Relaxed surfaces of TaS2Br2 (P-1)

Miller indices refer to the conventional cell with roughly a = 6.5 Å, b = 6.5 Å, c = 7.3 Å, alpha = 90.0°, beta = 67.4°, gamma = 60.4°. A slab's termination, or an adsorbate's site, needn't be the most stable one. Unless it was free, the lattice is the bulk crystal's, which may come from another functional.

A (001) slab (8 Br, 8 S and 4 Ta atoms), relaxed in r2SCAN+rVV10:
20
Lattice="6.5422 0 0 3.2375 5.6929 0 0 0 25.5171" pbc="T T F"
S 4.518 5.042 7.44
Br 3.647 1.939 7.945
Br 7.653 4.271 7.941
S 0.457 0.781 8.612
Ta 3.391 4.179 9.48
Ta 5.838 5.596 9.474
S 5.534 3.301 10.348
Br 2.339 2.141 11.008
Br 8.117 5.516 11.007
S 4.712 4.736 11.516
S 7.265 3.432 14.001
Br 6.401 0.335 14.509
Br 3.86 2.653 14.511
S 6.443 4.868 15.169
Ta 6.14 2.573 16.043
Ta 8.587 3.99 16.037
S 1.741 1.694 16.905
Br 5.093 0.537 17.572
Br 4.325 3.898 17.576
S 7.459 3.127 18.077

A (10-1) slab (16 Br, 16 S and 8 Ta atoms), relaxed in r2SCAN+rVV10:
40
Lattice="6.5491 0 0 3.1959 11.0223 0 0 0 28.217" pbc="T T F"
S 3.149 8.835 7.442
Br 6.328 8.181 7.519
Br 7.728 5.039 7.782
Ta 8.533 7.171 8.843
S 4.179 5.972 8.862
S 8.92 9.602 9.166
Br 5.504 10.916 9.391
Ta 4.475 8.34 9.494
S 3.4 6.423 10.689
Br 6.309 1.813 10.77
S 3.181 2.722 10.819
Br 6.769 7.351 10.764
Ta 2.043 0.814 11.936
Br 4.157 9.307 11.997
S 7.384 10.618 12.101
S 2.346 3.174 12.609
Ta 4.486 1.951 12.796
Br 5.562 4.472 12.847
S 3.357 0.025 13.897
Br 6.778 0.972 13.972
Br 2.963 6.32 14.245
S 6.384 7.266 14.32
Br 4.179 2.819 15.37
Ta 5.254 5.341 15.421
S 7.394 4.118 15.608
S 5.553 7.696 16.116
Br 8.78 9.007 16.22
Ta 7.698 6.478 16.281
S 6.559 4.57 17.398
Br 3.432 5.478 17.447
S 6.34 0.868 17.528
Br 6.167 10.963 17.453
Ta 8.461 9.973 18.723
Br 7.432 7.397 18.827
S 4.017 8.712 19.051
Ta 1.208 0.12 19.374
S 5.562 1.32 19.355
Br 2.012 2.252 20.435
Br 6.608 10.133 20.698
S 3.239 9.479 20.775

A (001) slab (12 Br, 12 S and 6 Ta atoms), relaxed in r2SCAN+rVV10 with the first 10 atoms held:
30
Lattice="6.5422 0 0 3.2375 5.6929 0 0 0 32.0552" pbc="T T F"
S 7.265 3.429 13.988
Br 6.404 0.334 14.5
Br 3.861 2.648 14.499
S 6.445 4.867 15.156
Ta 6.141 2.574 16.033
Ta 8.588 3.986 16.022
S 1.742 1.693 16.899
Br 5.087 0.533 17.555
Br 4.325 3.912 17.556
S 7.464 3.131 18.067
S 4.518 5.042 7.44
Br 3.647 1.939 7.945
Br 7.653 4.271 7.941
S 0.457 0.781 8.612
Ta 3.391 4.179 9.48
Ta 5.838 5.596 9.474
S 5.534 3.301 10.348
Br 2.339 2.141 11.008
Br 8.117 5.516 11.007
S 4.712 4.736 11.516
S 3.474 1.824 20.539
Br 6.612 1.044 21.049
Br 5.847 4.419 21.047
S 2.652 3.26 21.707
Ta 2.349 0.965 22.581
Ta 4.796 2.381 22.575
S 4.492 0.086 23.443
Br 7.076 2.289 24.115
Br 4.539 4.621 24.11
S 3.668 1.518 24.615
